Relaxed structures from a DFT study of Sn on S's site in free-standing monolayer SnS (puckered)

They can include metastable forms and reference structures, such as a clean host or a free molecule. Learned potentials proposed many of the starting structures, and made any amorphous part.

A slab (S49Sn51, charge +2), relaxed in r2SCAN+rVV10:
100
Lattice="19.7938 0 0 0 21.7673 0 0 0 19" pbc="T T F"
Sn 4.056 0.021 7.63
Sn 15.742 0.023 7.631
Sn 0.001 4.505 7.602
Sn 4.04 4.434 7.726
Sn 15.754 4.436 7.728
Sn 0.002 17.248 7.736
Sn 7.959 4.395 7.82
Sn 11.835 4.397 7.82
Sn 7.955 21.703 7.772
Sn 11.842 21.704 7.772
S 1.969 2.68 7.877
S 17.825 2.683 7.879
Sn 0.001 8.763 7.882
Sn 3.977 8.756 7.932
Sn 15.818 8.758 7.933
Sn 0.002 13.003 7.948
Sn 3.966 17.387 7.925
Sn 15.832 17.388 7.925
S 2.001 20.072 7.899
S 17.796 20.072 7.899
Sn 0.001 0.134 8.011
Sn 7.911 8.713 8.035
Sn 11.884 8.714 8.035
Sn 3.985 13.034 8.009
Sn 15.812 13.034 8.008
Sn 7.92 17.381 7.98
Sn 11.879 17.381 7.979
Sn 7.939 13.045 8.112
Sn 11.859 13.045 8.113
S 5.974 2.662 8.17
S 13.821 2.665 8.17
S 9.898 2.641 8.263
S 2.004 7.004 8.26
S 17.79 7.006 8.261
S 5.938 20.024 8.252
S 9.899 19.961 8.304
S 13.86 20.025 8.252
S 5.898 6.922 8.369
S 13.896 6.924 8.371
S 9.897 6.989 8.418
S 1.992 11.285 8.411
S 17.806 11.286 8.412
S 2 15.624 8.354
S 17.799 15.624 8.352
S 5.973 11.308 8.506
S 9.898 11.252 8.548
S 13.824 11.309 8.508
S 5.908 15.669 8.474
S 9.9 15.677 8.507
S 13.891 15.669 8.474
S 3.919 0.538 10.172
S 15.878 0.54 10.173
S 0 4.78 10.186
S 0.003 17.95 10.233
S 7.924 0.436 10.297
S 11.873 0.436 10.298
S 3.812 4.586 10.331
S 15.981 4.59 10.333
Sn 2.089 2.388 10.366
Sn 17.705 2.391 10.368
S 7.903 4.755 10.394
S 11.891 4.756 10.395
S 0.001 9.069 10.442
Sn 1.894 19.737 10.37
Sn 17.904 19.734 10.369
S 3.947 9.097 10.491
S 15.849 9.099 10.492
S 0.002 13.465 10.483
S 7.87 17.925 10.498
S 11.929 17.925 10.497
S 3.835 18.038 10.453
S 15.964 18.038 10.454
S 7.871 9.02 10.602
S 11.924 9.022 10.602
S 3.937 13.472 10.551
S 7.917 13.516 10.648
S 11.882 13.516 10.649
S 15.862 13.474 10.551
Sn 5.981 2.192 10.706
Sn 13.814 2.194 10.705
Sn 9.898 2.154 10.791
Sn 1.938 6.508 10.774
Sn 17.858 6.511 10.774
Sn 5.935 19.717 10.82
Sn 13.863 19.717 10.819
Sn 5.938 6.447 10.867
Sn 13.856 6.449 10.869
Sn 9.897 6.465 10.935
Sn 1.968 10.824 10.945
Sn 17.829 10.825 10.945
Sn 1.962 15.207 10.906
Sn 17.837 15.208 10.905
Sn 9.899 19.63 10.873
Sn 5.908 10.813 11.027
Sn 13.889 10.815 11.028
Sn 5.918 15.221 11.007
Sn 13.881 15.221 11.007
Sn 9.899 15.267 11.047
Sn 9.898 10.737 11.063
Sn 19.789 0.187 11.398

A slab (S49Sn51, charge +2), relaxed in r2SCAN+rVV10:
100
Lattice="19.7938 0 0 0 21.7673 0 0 0 19" pbc="T T F"
Sn 0.002 4.51 7.58
Sn 4.048 4.439 7.731
Sn 15.748 4.44 7.729
Sn 4.049 21.759 7.68
Sn 15.748 21.756 7.679
S 1.978 2.685 7.82
S 17.819 2.687 7.817
Sn 7.968 4.409 7.824
Sn 11.83 4.408 7.823
Sn 7.952 21.692 7.814
Sn 11.844 21.691 7.814
Sn 0.002 8.779 7.917
Sn 0.002 17.286 7.856
Sn 3.967 8.775 7.961
Sn 15.83 8.776 7.961
Sn 0.002 13.03 8.019
Sn 3.972 17.375 8.005
Sn 7.922 17.366 8.036
Sn 11.874 17.366 8.037
Sn 15.825 17.375 8.004
S 1.999 20.06 8.036
S 17.798 20.057 8.034
Sn 0 0.096 8.064
Sn 7.907 8.737 8.062
Sn 11.891 8.737 8.062
Sn 3.975 13.052 8.073
Sn 15.822 13.053 8.074
S 5.99 2.679 8.178
S 13.808 2.678 8.177
Sn 7.939 13.042 8.171
Sn 11.858 13.042 8.172
S 9.899 2.653 8.279
S 2.003 7.015 8.276
S 17.794 7.014 8.275
S 5.939 20.013 8.312
S 9.898 19.953 8.347
S 13.858 20.012 8.312
S 5.885 6.933 8.379
S 13.912 6.934 8.379
S 9.899 7.025 8.435
S 1.993 15.634 8.446
S 17.804 15.634 8.446
S 1.985 11.3 8.469
S 17.812 11.3 8.469
S 5.924 15.641 8.531
S 13.872 15.641 8.532
S 9.898 11.219 8.598
S 5.964 11.319 8.555
S 13.833 11.32 8.556
S 9.899 15.663 8.57
S 3.946 0.579 10.207
S 15.853 0.578 10.206
S 0.001 4.765 10.172
S 7.93 0.448 10.331
S 11.868 0.448 10.331
Sn 2.097 2.388 10.302
Sn 17.701 2.388 10.298
S 3.768 4.538 10.342
S 16.029 4.539 10.34
S 7.909 4.79 10.398
S 11.89 4.789 10.398
S 0.002 17.966 10.358
S 0.002 9.063 10.48
S 3.939 9.099 10.525
S 15.858 9.098 10.525
S 3.873 17.996 10.528
S 15.924 17.995 10.528
Sn 1.918 19.737 10.526
Sn 17.88 19.736 10.525
S 7.845 9.002 10.64
S 11.952 9.003 10.64
S 0.002 13.468 10.559
S 3.938 13.472 10.62
S 15.86 13.473 10.62
S 7.878 17.917 10.554
S 11.919 17.917 10.554
Sn 6.001 2.226 10.722
Sn 13.797 2.225 10.72
S 7.926 13.488 10.708
S 11.871 13.487 10.709
Sn 9.899 2.165 10.81
Sn 1.93 6.49 10.783
Sn 17.867 6.49 10.782
Sn 5.966 6.495 10.873
Sn 13.835 6.492 10.873
Sn 9.898 19.634 10.917
Sn 5.937 19.69 10.88
Sn 13.86 19.69 10.88
Sn 9.9 6.484 10.952
Sn 1.96 10.82 10.997
Sn 17.838 10.82 10.997
Sn 1.964 15.209 10.994
Sn 17.834 15.21 10.994
Sn 9.899 10.716 11.106
Sn 5.888 10.817 11.073
Sn 13.909 10.817 11.074
Sn 5.925 15.212 11.067
Sn 9.898 15.245 11.111
Sn 13.872 15.211 11.068
Sn -0.001 0.377 11.42

A slab (S49Sn51, charge +2), relaxed in r2SCAN+rVV10:
100
Lattice="19.7938 0 0 0 21.7673 0 0 0 19" pbc="T T F"
Sn 19.722 21.608 7.591
Sn 15.733 21.724 7.605
S 17.883 2.715 7.673
Sn 15.799 4.472 7.702
Sn 15.848 13.025 7.749
Sn 0.031 17.308 7.737
Sn 15.812 17.324 7.738
Sn 11.842 4.411 7.775
Sn 0.009 8.711 7.819
Sn 11.912 8.706 7.82
Sn 15.912 8.693 7.762
Sn 0.029 13.008 7.775
Sn 3.965 13.042 7.842
Sn 11.869 13.003 7.802
Sn 11.859 17.37 7.786
Sn 11.812 21.746 7.767
Sn 0.24 4.288 7.9
Sn 7.997 4.375 7.881
Sn 3.947 8.748 7.865
Sn 7.926 8.715 7.851
Sn 7.935 13.013 7.876
Sn 3.999 17.387 7.874
Sn 7.911 17.394 7.859
Sn 7.883 21.759 7.879
Sn 4.164 4.598 8.033
S 17.72 19.927 7.958
Sn 3.919 0.153 8.069
S 13.817 2.697 8.127
S 13.956 6.911 8.225
S 17.843 6.905 8.216
S 13.846 11.297 8.213
S 17.836 11.306 8.229
S 13.815 15.599 8.217
S 17.825 15.617 8.184
S 13.841 20.018 8.173
S 9.936 2.632 8.311
S 5.837 6.823 8.305
S 2.006 7.033 8.329
S 9.894 7.032 8.293
S 9.912 11.144 8.251
S 2.001 11.264 8.274
S 5.956 11.325 8.317
S 2.023 15.642 8.268
S 5.959 15.604 8.305
S 9.883 15.671 8.279
S 1.999 20.049 8.277
S 9.856 20.007 8.259
S 5.978 2.725 8.41
S 5.874 20.105 8.386
S 1.622 2.231 8.923
S 15.83 0.572 10.14
Sn 17.653 2.344 10.11
S 11.898 0.407 10.3
S 16.148 4.415 10.325
S 11.89 4.905 10.331
S 15.864 9.178 10.29
S 11.849 13.423 10.34
S 0.007 13.461 10.311
S 15.83 13.462 10.29
S 15.859 17.827 10.28
S 19.752 17.814 10.273
S 11.913 17.853 10.325
S 7.974 0.444 10.425
S 0.025 4.849 10.417
S 7.961 4.842 10.422
S 12.015 9.023 10.392
S 3.975 9.148 10.407
S 7.864 9.09 10.387
S 19.765 9.125 10.363
S 7.983 13.422 10.417
S 3.956 13.455 10.391
S 3.961 17.814 10.43
S 7.921 17.828 10.394
Sn 0.192 0.62 10.476
S 3.926 4.843 10.547
Sn 17.808 19.592 10.488
S 4.08 0.489 10.654
Sn 13.794 2.242 10.661
Sn 13.715 6.748 10.745
Sn 17.818 15.199 10.735
Sn 13.863 19.574 10.72
Sn 9.962 2.148 10.838
Sn 17.843 6.509 10.763
Sn 9.895 10.809 10.787
Sn 1.958 10.874 10.818
Sn 13.939 10.918 10.761
Sn 17.823 10.904 10.782
Sn 1.974 15.182 10.808
Sn 5.964 15.166 10.837
Sn 9.921 15.205 10.817
Sn 13.84 15.172 10.751
Sn 1.957 19.476 10.765
Sn 9.914 19.562 10.801
Sn 6.096 2.208 10.949
Sn 1.952 6.648 10.878
Sn 5.985 6.573 10.891
Sn 9.884 6.578 10.85
Sn 5.918 10.894 10.859
Sn 5.963 19.564 10.9
Sn 2.398 2.367 11.409

A slab (S49Sn51, charge +2, net moment 2 μB), relaxed in r2SCAN+rVV10:
100
Lattice="19.7938 0 0 0 21.7673 0 0 0 19" pbc="T T F"
Sn 15.764 0.037 7.62
Sn 7.943 4.35 7.639
Sn 0.078 4.418 7.577
Sn 4.02 4.368 7.626
Sn 3.999 0.094 7.701
Sn 11.827 4.41 7.654
Sn 15.812 4.383 7.672
Sn 0.005 8.714 7.679
Sn 3.975 8.732 7.663
Sn 7.901 8.73 7.686
Sn 11.896 8.671 7.721
Sn 15.871 8.708 7.692
Sn 0.005 13.025 7.707
Sn 3.952 13.043 7.729
Sn 11.891 13.046 7.74
Sn 15.843 13.029 7.715
Sn 19.786 17.344 7.7
Sn 7.908 17.417 7.75
Sn 11.863 17.397 7.722
Sn 15.823 17.361 7.705
Sn 7.925 21.731 7.683
Sn 11.85 21.73 7.669
S 17.911 2.545 7.753
Sn 7.953 13.01 7.773
Sn 3.961 17.391 7.776
S 1.984 2.606 8.041
S 17.836 20.13 8.047
S 5.959 2.615 8.099
S 9.908 2.631 8.124
S 13.814 2.688 8.079
S 13.959 6.867 8.122
S 17.812 6.946 8.112
S 2.003 6.983 8.081
S 5.933 6.966 8.107
S 9.881 7.005 8.136
S 13.856 15.645 8.149
S 9.891 19.987 8.149
S 13.871 20.03 8.137
S 1.899 20.155 8.068
S 9.96 11.218 8.174
S 1.978 11.286 8.156
S 5.95 11.322 8.178
S 13.845 11.308 8.166
S 17.826 11.294 8.154
S 17.814 15.635 8.165
S 1.984 15.658 8.191
S 5.919 15.657 8.198
S 9.878 15.689 8.196
S 5.903 20.061 8.177
Sn 19.767 0.063 8.413
S 0.047 4.793 10.142
S 7.937 0.438 10.219
S 11.865 0.434 10.198
S 15.803 0.598 10.163
Sn 17.669 2.362 10.232
S 3.953 4.775 10.18
S 7.898 4.79 10.181
S 11.846 4.881 10.21
S 0 9.087 10.23
S 3.958 9.117 10.216
S 7.902 9.13 10.246
S 15.853 9.147 10.234
S 15.837 17.84 10.24
S 19.776 17.883 10.242
S 3.971 0.531 10.254
S 16.143 4.432 10.277
S 11.993 8.983 10.295
S 7.953 13.439 10.314
S 0.003 13.456 10.253
S 3.952 13.457 10.279
S 11.873 13.497 10.277
S 15.835 13.456 10.261
S 3.899 17.918 10.319
S 7.884 17.874 10.287
S 11.894 17.853 10.264
Sn 13.752 2.25 10.623
Sn 2.176 2.398 10.58
Sn 5.948 6.537 10.639
Sn 17.898 6.496 10.641
Sn 2.006 6.571 10.616
Sn 13.679 6.717 10.642
Sn 1.938 19.613 10.575
Sn 17.786 19.583 10.576
Sn 6.018 2.214 10.655
Sn 9.898 2.168 10.659
Sn 9.817 6.539 10.679
Sn 1.975 10.839 10.691
Sn 9.894 10.812 10.696
Sn 5.909 10.863 10.714
Sn 13.917 10.882 10.7
Sn 17.841 10.859 10.694
Sn 1.969 15.177 10.726
Sn 5.949 15.169 10.726
Sn 9.911 15.231 10.731
Sn 13.862 15.217 10.694
Sn 17.814 15.178 10.704
Sn 5.951 19.639 10.718
Sn 9.895 19.586 10.699
Sn 13.839 19.588 10.674
Sn 19.729 0.468 11.423

A slab (S49Sn51), relaxed in r2SCAN+rVV10:
100
Lattice="19.7938 0 0 0 21.7673 0 0 0 19" pbc="T T F"
Sn 0.05 21.652 7.625
Sn 0.017 17.321 7.668
Sn 3.991 17.389 7.748
Sn 7.939 17.375 7.744
Sn 11.858 0.042 7.824
Sn 15.789 0.12 7.807
Sn 0.004 12.994 7.799
Sn 3.961 13.013 7.807
Sn 7.903 13.048 7.801
Sn 11.878 13.039 7.799
Sn 15.832 13.006 7.79
Sn 11.895 17.406 7.751
Sn 15.847 17.43 7.762
Sn 7.932 0.026 7.86
Sn 4.007 0.067 7.904
Sn 11.873 4.38 7.926
Sn 0.001 8.647 7.946
Sn 7.884 8.662 7.893
Sn 11.836 8.699 7.862
Sn 15.844 8.672 7.899
S 17.801 20.023 7.903
Sn 7.868 4.372 7.975
Sn 15.865 4.399 7.967
Sn 3.921 8.654 7.951
S 2.05 19.968 8.015
Sn 0.003 4.28 8.214
Sn 3.819 4.274 8.151
S 2.002 15.646 8.161
S 5.959 15.648 8.199
S 9.925 15.654 8.176
S 13.889 15.699 8.209
S 17.8 15.656 8.152
S 5.959 20.051 8.243
S 9.9 20.05 8.224
S 13.854 20.084 8.192
S 13.87 2.642 8.346
S 9.881 2.651 8.345
S 9.867 6.935 8.347
S 13.815 7.002 8.333
S 1.982 11.294 8.294
S 5.938 11.303 8.282
S 9.893 11.339 8.258
S 13.848 11.287 8.252
S 17.813 11.291 8.276
S 5.911 6.933 8.377
S 17.825 6.941 8.428
S 5.881 2.62 8.451
S 1.961 6.939 8.484
S 17.766 2.649 8.579
S 1.892 2.487 8.844
S 19.789 17.841 10.183
S 3.961 13.525 10.325
S 7.928 13.536 10.323
S 11.901 13.531 10.322
S 15.836 13.511 10.307
S 19.791 13.52 10.31
S 3.953 17.839 10.283
S 7.954 17.802 10.265
S 11.906 17.846 10.269
S 15.941 17.969 10.303
S 15.77 0.322 10.372
S 7.962 0.402 10.407
S 11.863 0.416 10.37
S 7.917 9.179 10.406
S 11.841 9.188 10.382
S 15.816 9.179 10.414
Sn 17.938 19.693 10.388
S 4.08 0.245 10.489
Sn 0.034 0.511 10.471
S 7.9 4.783 10.507
S 11.871 4.795 10.458
S 15.757 4.905 10.473
S 3.964 9.184 10.463
S 19.783 9.187 10.458
Sn 1.948 19.634 10.526
S 3.963 4.86 10.622
S 19.747 4.816 10.712
Sn 1.986 15.259 10.708
Sn 5.946 15.264 10.739
Sn 9.907 15.277 10.724
Sn 13.866 15.252 10.736
Sn 17.817 15.256 10.697
Sn 9.921 19.542 10.745
Sn 13.882 19.636 10.73
Sn 1.975 10.921 10.84
Sn 5.946 10.921 10.824
Sn 9.881 10.927 10.797
Sn 13.83 10.912 10.794
Sn 17.795 10.919 10.823
Sn 5.959 19.527 10.769
Sn 5.993 2.068 10.947
Sn 13.848 2.114 10.851
Sn 9.913 2.163 10.858
Sn 9.889 6.517 10.883
Sn 5.947 6.571 10.928
Sn 13.803 6.602 10.879
Sn 1.947 6.56 11.033
Sn 17.764 6.574 10.979
Sn 17.541 2.178 11.123
Sn 2.333 2.006 11.375

A slab (S49Sn51), relaxed in r2SCAN+rVV10:
100
Lattice="19.7938 0 0 0 21.7673 0 0 0 19" pbc="T T F"
Sn 7.936 8.717 7.63
Sn 11.911 8.69 7.624
Sn 15.878 8.68 7.641
Sn 11.883 13.084 7.611
Sn 15.861 13.08 7.646
Sn 11.847 4.328 7.69
Sn 15.806 4.368 7.689
Sn 0.022 8.687 7.71
Sn 3.971 8.698 7.709
Sn 7.907 13.044 7.66
Sn 0.011 13.094 7.748
Sn 3.937 13.071 7.749
Sn 11.829 17.4 7.715
Sn 7.903 4.332 7.763
Sn 0.146 4.354 7.834
Sn 15.811 17.409 7.762
Sn 7.87 17.478 7.814
Sn 15.722 21.688 7.754
Sn 11.807 21.752 7.797
Sn 7.832 0.012 7.913
Sn 19.534 0.122 7.889
Sn 3.972 4.309 7.861
Sn 3.922 17.474 7.947
S 17.853 2.601 7.992
S 9.897 11.318 8.032
S 13.88 11.363 8.027
Sn 0.033 17.523 8.006
S 13.846 2.615 8.132
S 13.905 6.935 8.073
S 17.841 6.94 8.121
S 5.965 7.001 8.132
S 9.926 6.989 8.077
S 5.908 11.321 8.111
S 17.834 11.343 8.107
S 13.799 15.643 8.077
S 9.827 15.701 8.135
Sn 3.848 0.119 8.199
S 9.886 2.607 8.211
S 1.987 6.958 8.193
S 1.973 11.332 8.162
S 5.882 15.728 8.19
S 17.879 15.756 8.215
S 13.792 19.99 8.216
S 1.962 15.713 8.33
S 9.845 20.033 8.263
S 17.727 20.009 8.304
S 5.96 2.611 8.36
S 5.855 20.08 8.436
S 2.034 2.614 8.546
S 1.761 20.373 8.996
S 11.924 9.168 10.139
S 11.855 13.468 10.138
S 15.892 4.725 10.225
S 11.904 4.837 10.204
S 3.965 9.15 10.237
S 7.959 9.179 10.154
S 15.829 9.167 10.153
S 19.777 9.15 10.235
S 7.903 13.461 10.186
S 15.823 13.507 10.171
S 11.878 0.461 10.313
S 15.795 0.483 10.259
S 19.788 4.828 10.339
S 4.046 4.937 10.334
S 7.977 4.894 10.258
S 3.966 13.462 10.294
S 19.772 13.468 10.293
S 15.73 17.706 10.28
S 11.844 17.787 10.264
S 7.966 0.468 10.437
S 7.921 17.823 10.364
Sn 17.861 2.078 10.451
S 4.01 17.769 10.477
Sn 13.906 6.523 10.61
Sn 9.948 6.614 10.626
Sn 5.97 10.885 10.644
Sn 9.945 10.919 10.57
Sn 13.875 10.925 10.568
Sn 17.797 10.892 10.638
Sn 13.853 15.258 10.62
S 19.695 17.791 10.585
S 4.108 0.586 10.704
Sn 13.833 2.232 10.68
Sn 17.819 6.544 10.665
Sn 2.007 6.587 10.737
Sn 6.018 6.66 10.686
Sn 1.973 10.868 10.686
Sn 5.941 15.212 10.717
Sn 9.896 15.175 10.653
Sn 17.773 15.215 10.735
Sn 13.845 19.462 10.737
Sn 0.356 0.076 10.812
Sn 9.937 2.207 10.757
Sn 1.976 15.129 10.817
Sn 9.907 19.545 10.777
Sn 6.076 2.287 10.924
Sn 5.956 19.535 10.923
Sn 17.823 19.672 10.875
Sn 2.189 2.347 11.144
Sn 1.909 19.227 11.389

A slab (S49Sn51), relaxed in r2SCAN+rVV10:
100
Lattice="19.7938 0 0 0 21.7673 0 0 0 19" pbc="T T F"
Sn 4.002 0.067 7.646
Sn 7.962 8.727 7.638
Sn 3.953 13.039 7.637
Sn 15.832 13.045 7.634
Sn 19.786 13.031 7.63
Sn 11.882 13.059 7.63
Sn 11.834 17.369 7.632
Sn 15.785 17.383 7.64
Sn 19.744 17.395 7.591
Sn 7.935 0.009 7.684
Sn 3.976 4.37 7.696
Sn 7.93 4.372 7.707
Sn 11.879 4.364 7.716
Sn 0 8.673 7.683
Sn 3.967 8.697 7.654
Sn 11.924 8.667 7.711
Sn 15.87 8.667 7.708
Sn 7.916 13.045 7.66
Sn 7.884 17.434 7.679
Sn 3.921 17.487 7.68
Sn 15.787 21.731 7.664
Sn 11.873 21.756 7.709
Sn 0.084 4.323 7.767
Sn 15.853 4.341 7.778
S 1.999 20.049 7.773
S 13.797 15.616 8.024
S 1.972 15.713 8.048
S 17.799 15.659 8.042
S 17.774 20.053 8.044
S 17.856 2.524 8.068
S 5.953 2.637 8.139
S 9.905 2.629 8.14
S 1.974 6.958 8.121
S 5.986 7.016 8.078
S 9.932 6.966 8.127
S 1.978 11.307 8.072
S 5.932 11.302 8.07
S 9.892 11.316 8.074
S 13.859 11.326 8.089
S 17.811 11.313 8.086
S 5.881 15.735 8.118
S 9.845 15.661 8.082
S 5.95 20.047 8.1
S 9.895 20.03 8.116
S 13.827 19.995 8.128
Sn 19.769 0.159 8.173
S 2.041 2.608 8.211
S 13.863 2.633 8.153
S 13.914 6.902 8.158
S 17.827 6.936 8.164
S 19.781 17.875 10.125
S 4.02 0.364 10.212
S 7.932 0.43 10.221
S 11.866 0.441 10.237
S 15.788 0.42 10.23
S 7.931 4.822 10.23
S 4.044 4.921 10.196
S 3.96 9.147 10.181
S 0.001 9.157 10.204
S 7.946 9.175 10.168
S 11.908 9.152 10.225
S 15.841 9.162 10.223
S 0 13.499 10.151
S 3.941 13.495 10.163
S 7.88 13.492 10.192
S 11.849 13.491 10.154
S 15.837 13.518 10.161
S 15.748 17.698 10.16
S 11.836 17.788 10.171
S 7.888 17.865 10.208
S 3.842 17.998 10.248
Sn 1.866 19.645 10.225
S 15.909 4.703 10.325
S 0.038 4.76 10.294
S 11.894 4.793 10.254
Sn 17.831 1.952 10.525
Sn 5.986 6.625 10.626
Sn 1.983 10.887 10.611
Sn 5.948 10.879 10.605
Sn 9.928 10.903 10.611
Sn 13.872 10.909 10.626
Sn 17.821 10.892 10.624
Sn 1.955 15.234 10.577
Sn 5.918 15.214 10.621
Sn 9.893 15.217 10.612
Sn 17.8 15.243 10.578
Sn 13.857 15.265 10.578
Sn 13.839 19.456 10.64
Sn 9.883 19.556 10.642
Sn 5.937 19.678 10.641
Sn 17.772 19.651 10.579
Sn 5.935 2.148 10.658
Sn 9.896 2.177 10.666
Sn 13.812 2.183 10.679
Sn 2.018 6.544 10.663
Sn 9.904 6.541 10.663
Sn 13.909 6.481 10.689
Sn 17.877 6.488 10.699
Sn 2.204 2.218 10.799
Sn 0.232 0.096 11.409

A slab (S49Sn51, net moment 2 μB), relaxed in r2SCAN+rVV10:
100
Lattice="19.7938 0 0 0 21.7673 0 0 0 19" pbc="T T F"
Sn 11.842 0.006 7.845
Sn 15.77 0.022 7.843
Sn 11.858 4.367 7.849
Sn 7.93 8.716 7.801
Sn 11.89 8.693 7.822
Sn 15.869 8.671 7.84
Sn 0.002 13.04 7.812
Sn 3.951 13.04 7.809
Sn 7.92 13.043 7.79
Sn 11.894 13.049 7.767
Sn 15.847 13.042 7.786
Sn 0.001 17.403 7.824
Sn 3.966 17.427 7.839
Sn 7.911 17.403 7.808
Sn 11.864 17.387 7.779
Sn 15.817 17.403 7.808
Sn 7.897 0.008 7.883
Sn 7.891 4.362 7.893
Sn 15.841 4.375 7.876
Sn 0.009 8.666 7.866
Sn 3.955 8.69 7.855
Sn 19.746 21.71 7.878
Sn 3.945 0.063 7.984
Sn 0.089 4.303 8.041
Sn 3.925 4.315 7.967
S 5.929 11.315 8.238
S 9.912 11.317 8.217
S 13.872 11.315 8.218
S 17.822 11.314 8.25
S 13.835 15.65 8.199
S 5.939 15.663 8.234
S 9.885 15.661 8.209
S 17.818 15.683 8.233
S 17.753 20.009 8.197
S 9.884 2.636 8.304
S 13.846 2.64 8.286
S 17.816 2.611 8.312
S 17.834 6.93 8.328
S 1.977 6.957 8.349
S 5.962 7.002 8.281
S 9.904 6.975 8.267
S 13.878 6.95 8.275
S 1.975 11.311 8.262
S 1.98 15.692 8.255
S 1.997 20.006 8.267
S 9.88 20.033 8.268
S 13.827 20.037 8.258
S 5.924 20.052 8.324
S 5.934 2.618 8.39
S 2.022 2.592 8.657
S 7.943 9.189 10.327
S 11.897 9.16 10.342
S 3.958 13.497 10.338
S 7.924 13.483 10.317
S 11.88 13.493 10.294
S 15.833 13.507 10.311
S 19.789 13.501 10.337
S 7.932 17.816 10.341
S 11.865 17.812 10.312
S 15.8 17.803 10.336
S 7.949 0.424 10.422
S 11.846 0.439 10.377
S 15.749 0.435 10.39
S 7.932 4.834 10.412
S 11.879 4.817 10.38
S 15.846 4.781 10.421
S 4.028 4.922 10.448
S 3.965 9.168 10.378
S 15.836 9.164 10.356
S 19.787 9.16 10.387
S 3.986 17.808 10.385
S 19.769 17.841 10.371
S 4.05 0.378 10.545
S 0.002 4.804 10.55
Sn 9.906 15.217 10.745
Sn 13.857 15.249 10.737
Sn 17.855 19.643 10.719
Sn 0.13 0.335 10.775
Sn 9.896 2.184 10.832
Sn 13.781 2.188 10.813
Sn 17.639 2.188 10.797
Sn 13.857 6.543 10.808
Sn 5.99 6.627 10.829
Sn 9.903 6.562 10.806
Sn 1.978 10.895 10.798
Sn 5.956 10.904 10.776
Sn 9.923 10.915 10.755
Sn 13.865 10.906 10.758
Sn 17.81 10.898 10.787
Sn 1.981 15.215 10.782
Sn 5.947 15.226 10.763
Sn 17.8 15.236 10.765
Sn 1.957 19.522 10.766
Sn 5.96 19.549 10.84
Sn 9.901 19.546 10.789
Sn 13.846 19.524 10.782
Sn 5.991 2.141 10.914
Sn 17.824 6.542 10.871
Sn 2.001 6.575 10.893
Sn 2.274 2.239 11.233

A slab (S49Sn51, charge +1, net moment 1 μB), relaxed in r2SCAN+rVV10:
100
Lattice="19.7938 0 0 0 21.7673 0 0 0 19" pbc="T T F"
Sn 0.001 21.621 7.62
Sn -0.001 17.256 7.86
Sn 7.949 0.02 8.044
Sn 4.035 0.125 8.003
Sn 15.766 0.126 8.033
Sn 3.971 17.387 8
Sn 7.916 17.389 8.045
Sn 11.875 17.387 8.048
Sn 15.819 17.383 8.001
S 2.034 20.003 8.036
S 17.756 19.996 8.042
Sn 11.85 0.019 8.053
Sn 0 12.965 8.079
Sn 3.971 12.994 8.101
Sn 7.916 13.034 8.141
Sn 11.877 13.035 8.143
Sn 15.823 12.994 8.105
Sn 3.918 4.377 8.228
Sn 7.924 4.394 8.158
Sn 11.878 4.394 8.169
Sn -0.001 8.668 8.204
Sn 3.943 8.676 8.197
Sn 7.916 8.68 8.185
Sn 11.884 8.677 8.184
Sn 15.85 8.678 8.204
Sn 15.891 4.354 8.264
Sn 19.784 4.352 8.338
S 2.003 15.627 8.421
S 17.79 15.627 8.423
S 5.937 20.088 8.439
S 5.921 15.672 8.522
S 9.895 15.665 8.509
S 13.869 15.667 8.524
S 9.899 20.032 8.476
S 13.861 20.087 8.453
S 13.876 2.65 8.597
S 5.924 2.652 8.572
S 9.9 2.651 8.571
S 5.929 6.937 8.628
S 9.899 6.941 8.634
S 13.869 6.934 8.632
S 1.986 11.27 8.58
S 5.954 11.283 8.594
S 9.896 11.312 8.597
S 13.839 11.285 8.599
S 17.808 11.27 8.582
S 1.971 6.939 8.689
S 17.819 6.946 8.698
S 1.942 2.6 8.769
S 17.87 2.568 8.842
S 0.003 17.875 10.365
Sn 19.757 0.49 10.474
S 3.846 17.989 10.535
S 15.94 17.975 10.538
Sn 1.881 19.701 10.53
Sn 17.907 19.681 10.534
S 3.995 0.391 10.582
S 7.938 0.415 10.592
S 11.853 0.413 10.602
S 15.791 0.379 10.619
S 0.001 13.502 10.592
S 3.951 13.503 10.623
S 15.844 13.503 10.627
S 7.889 17.871 10.563
S 11.897 17.866 10.566
S 7.913 4.763 10.709
S 11.881 4.764 10.718
S 0.002 9.147 10.731
S 3.966 9.148 10.724
S 7.92 9.131 10.717
S 11.873 9.132 10.716
S 15.827 9.15 10.732
S 7.909 13.537 10.669
S 11.88 13.537 10.672
S 3.964 4.801 10.762
S 15.828 4.813 10.784
S 0.003 4.79 10.869
Sn 1.975 15.242 10.976
Sn 17.82 15.241 10.979
Sn 9.894 19.571 11.015
Sn 13.867 19.642 10.995
Sn 5.922 19.651 10.983
Sn 5.991 2.123 11.082
Sn 13.799 2.115 11.106
Sn 9.895 2.161 11.089
Sn 1.986 10.891 11.128
Sn 5.945 10.88 11.133
Sn 9.896 10.87 11.132
Sn 13.848 10.882 11.138
Sn 17.811 10.891 11.13
Sn 5.93 15.248 11.054
Sn 13.862 15.247 11.056
Sn 9.895 15.288 11.058
Sn 5.966 6.529 11.166
Sn 9.896 6.491 11.166
Sn 13.826 6.537 11.173
Sn 1.979 6.552 11.23
Sn 17.82 6.556 11.239
Sn 2.248 2.264 11.298
Sn 17.525 2.248 11.38
